Relaxed crystal structures

LiMg2H5 (Cmcm), relaxed in r2SCAN:
{"group": "Cmcm", "cell": {"a": 3.72, "b": 9.566, "c": 9.711}, "sites": [["Li", "4c", 0, 0.1814, 0.25], ["Mg", "8f", 0, 0.1372, 0.566], ["H", "4c", 0, 0.7726, 0.25], ["H", "8f", 0, 0.0518, 0.1145], ["H", "8f", 0, 0.3124, 0.0595]]}

MgBe2H6 (P1), relaxed in r2SCAN:
{"group": "P1", "cell": {"a": 4.256, "b": 6.167, "c": 6.34, "alpha": 101.91, "beta": 104.77, "gamma": 89.34}, "sites": [["Mg", "1a", 0, 0, 0], ["Mg", "1a", -0.0051, 0.4994, -0.0032], ["Be", "1a", 0.6034, 0.8025, 0.2391], ["Be", "1a", 0.3892, 0.1988, 0.7584], ["Be", "1a", 0.287, 0.3773, 0.4419], ["Be", "1a", 0.8148, 0.6304, 0.5495], ["H", "1a", 0.2518, 0.7858, 0.1567], ["H", "1a", 0.7423, 0.2116, 0.8409], ["H", "1a", 0.1585, 0.3005, 0.202], ["H", "1a", 0.8517, 0.7, 0.7912], ["H", "1a", 0.7009, 0.5975, 0.1493], ["H", "1a", 0.3021, 0.4043, 0.855], ["H", "1a", 0.719, 0.9899, 0.183], ["H", "1a", 0.2717, 0.0111, 0.8121], ["H", "1a", 0.6874, 0.8273, 0.4779], ["H", "1a", 0.2773, 0.1756, 0.5196], ["H", "1a", 0.6261, 0.4272, 0.4742], ["H", "1a", 0.1337, 0.5786, 0.5161]]}

MgBe2H6 (P-1), relaxed in r2SCAN:
{"group": "P-1", "cell": {"a": 4.322, "b": 6.202, "c": 6.448, "alpha": 100.2, "beta": 108.04, "gamma": 90.69}, "sites": [["Mg", "1a", 0, 0, 0], ["Mg", "1c", 0, 0.5, 0], ["Be", "2i", 0.626, 0.7918, 0.2355], ["Be", "2i", 0.3693, 0.3548, 0.4337], ["H", "2i", 0.274, 0.7775, 0.127], ["H", "2i", 0.2142, 0.2893, 0.1972], ["H", "2i", 0.7351, 0.5919, 0.1628], ["H", "2i", 0.7587, 0.9815, 0.1935], ["H", "2i", 0.6877, 0.8265, 0.4727], ["H", "2i", 0.7162, 0.4232, 0.4924]]}
